Relaxed structures: Im-3m Nb(110) on Pnnm OsP2(101)

9 cells of Nb(110) on 2 of OsP2(101), with [1-1-1] along [11-1]; the film is strained by +3.1% and −2.8% in the plane and −0.1% along its normal. The learned potential PET-MAD placed the film on the substrate, for up to three pairs of terminations. DFT then relaxed up to 6 Å on each side of the interface, with the rest of the substrate held and the rest of the film rigid, and the same atoms of each slab alone.

The interface (Nb45Os36P72), relaxed in r2SCAN+rVV10:
153
Lattice="5.8719 5.8946 0 -5.8719 5.8946 0 0 0 46.08" pbc="T T F"
P -0.726 3.721 6.965
P -3.664 5.129 6.961
P 2.208 5.129 6.961
P -0.726 9.616 6.965
Os -2.878 3.023 7.37
Os 2.994 3.023 7.37
Os 0.06 5.828 7.372
Os 0.06 11.723 7.372
P 0.787 2.197 7.476
P -2.147 6.655 7.477
P 3.725 6.655 7.477
P 0.787 8.091 7.476
P -2.217 3.693 9.398
P 3.655 3.693 9.398
P 0.72 5.153 9.398
P 0.72 11.048 9.398
Os 1.428 2.942 9.814
Os -1.505 5.903 9.817
Os 4.367 5.903 9.817
Os 1.428 8.837 9.814
P -0.774 2.198 10.208
P -3.706 6.647 10.208
P 2.166 6.647 10.208
P -0.774 8.093 10.208
P -3.682 3.696 11.907
P 2.19 3.696 11.907
P -0.746 5.146 11.907
P 5.126 5.146 11.907
Os -0.029 2.947 12.32
Os -2.964 5.895 12.32
Os 2.908 5.895 12.32
Os -0.029 8.842 12.32
P 0.689 0.748 12.733
P 0.689 6.643 12.733
P -2.247 8.094 12.733
P 3.625 8.094 12.733
P 0.727 3.696 14.446
P -2.209 5.146 14.446
P 3.663 5.146 14.446
P 0.727 9.59 14.446
Os -1.492 2.947 14.86
Os -4.428 5.895 14.86
Os 1.444 5.895 14.86
Os -1.492 8.842 14.86
P 2.162 2.199 15.273
P -0.774 6.643 15.273
P 5.098 6.643 15.273
P 2.162 8.094 15.273
P -0.736 3.696 16.986
P -3.672 5.146 16.986
P 2.2 5.146 16.986
P -0.736 9.59 16.986
Os 2.917 2.947 17.4
Os -0.019 5.895 17.4
Os 5.853 5.895 17.4
Os 2.917 8.842 17.4
P 0.698 2.199 17.813
P -2.238 6.643 17.813
P 3.634 6.643 17.813
P 0.698 8.094 17.813
P -2.2 3.696 19.526
P 3.672 3.696 19.526
P 0.736 5.146 19.526
P 0.736 11.041 19.526
Os 1.454 2.947 19.939
Os -1.482 5.895 19.939
Os 4.39 5.895 19.939
Os 1.454 8.842 19.939
P -0.765 2.199 20.353
P -3.701 6.643 20.353
P 2.171 6.643 20.353
P -0.765 8.094 20.353
P -3.663 3.696 22.066
P 2.209 3.696 22.066
P -0.727 5.146 22.066
P -0.727 11.041 22.066
Os -0.01 2.947 22.479
Os -2.946 5.895 22.479
Os 2.926 5.895 22.479
Os -0.01 8.842 22.479
P 0.708 0.748 22.893
P 0.708 6.643 22.893
P -2.228 8.094 22.893
P 3.644 8.094 22.893
P 0.759 3.697 24.596
P -2.188 5.139 24.581
P 3.686 5.139 24.613
P 0.744 9.585 24.607
Os -1.47 2.942 25.019
Os -4.414 5.892 25.008
Os 1.482 5.894 25.033
Os -1.467 8.834 25.011
P 2.191 2.205 25.42
P -0.74 6.639 25.39
P 5.125 6.623 25.444
P 2.193 8.098 25.432
P -0.76 3.722 27.133
P -3.729 5.098 27.133
P -0.776 9.581 27.249
P 2.158 5.109 27.266
Os -0.02 5.892 27.506
Os -2.952 3.007 27.55
Os -2.94 8.809 27.557
Os -0.006 11.738 27.586
P -2.256 6.579 27.786
P 0.686 2.233 27.976
P 3.675 6.673 28.047
P 0.747 8.026 27.988
Nb -0.806 4.175 29.761
Nb 3.793 4.795 29.816
Nb -3.433 5.473 29.868
Nb -1.371 7.451 29.871
Nb 0.507 9.55 29.904
Nb -0.2 0.979 30.041
Nb 1.182 6.097 29.967
Nb 1.848 2.92 30.082
Nb 3.075 8.063 30.076
Nb -1.111 5.816 32.232
Nb -0.447 2.58 32.311
Nb -3.053 3.899 32.278
Nb 1.499 4.524 32.335
Nb 3.421 6.457 32.323
Nb -3.683 7.11 32.294
Nb 0.806 7.803 32.297
Nb -1.746 9.091 32.282
Nb 0.197 11.081 32.295
Nb -0.127 0.911 34.591
Nb 1.83 2.875 34.591
Nb -0.779 4.185 34.591
Nb 3.788 4.84 34.591
Nb -3.389 5.495 34.591
Nb 1.178 6.15 34.591
Nb -1.432 7.46 34.591
Nb 3.135 8.115 34.591
Nb 0.525 9.425 34.591
Nb -0.451 2.546 36.936
Nb -3.061 3.856 36.936
Nb 1.506 4.511 36.936
Nb -1.103 5.821 36.936
Nb 3.464 6.476 36.936
Nb -3.713 7.131 36.936
Nb 0.854 7.786 36.936
Nb -1.756 9.096 36.936
Nb 0.201 11.06 36.936
Nb -0.125 0.904 39.161
Nb 1.832 2.869 39.161
Nb -0.778 4.179 39.161
Nb 3.789 4.834 39.161
Nb -3.387 5.489 39.161
Nb 1.18 6.144 39.161
Nb -1.43 7.454 39.161
Nb 3.137 8.109 39.161
Nb 0.527 9.419 39.161

The strained slab of Im-3m Nb(110) alone (Nb45), relaxed in r2SCAN+rVV10:
45
Lattice="5.8719 5.8946 0 -5.8719 5.8946 0 0 0 22.4" pbc="T T F"
Nb -0.066 0.868 6.595
Nb 1.892 2.834 6.594
Nb -0.718 4.144 6.594
Nb 3.849 4.798 6.594
Nb -3.328 5.454 6.594
Nb 1.238 6.108 6.594
Nb -1.37 7.419 6.594
Nb 3.197 8.074 6.594
Nb 0.587 9.383 6.594
Nb -0.392 2.509 8.849
Nb -3.002 3.819 8.849
Nb 1.565 4.474 8.849
Nb -1.045 5.784 8.85
Nb 3.522 6.439 8.849
Nb -3.654 7.094 8.849
Nb 0.913 7.749 8.849
Nb -1.697 9.059 8.849
Nb 0.26 11.024 8.849
Nb -0.066 0.874 11.2
Nb 1.892 2.839 11.2
Nb -0.718 4.149 11.2
Nb 3.849 4.804 11.2
Nb -3.328 5.459 11.2
Nb 1.239 6.114 11.2
Nb -1.37 7.424 11.2
Nb 3.197 8.079 11.2
Nb 0.587 9.389 11.2
Nb -0.39 2.51 13.545
Nb -2.999 3.82 13.545
Nb 1.568 4.475 13.545
Nb -1.042 5.785 13.545
Nb 3.525 6.44 13.545
Nb -3.652 7.094 13.545
Nb 0.915 7.749 13.545
Nb -1.694 9.059 13.545
Nb 0.263 11.024 13.545
Nb -0.064 0.868 15.77
Nb 1.894 2.833 15.77
Nb -0.716 4.143 15.77
Nb 3.851 4.798 15.77
Nb -3.326 5.453 15.77
Nb 1.241 6.108 15.77
Nb -1.369 7.418 15.77
Nb 3.198 8.073 15.77
Nb 0.589 9.383 15.77
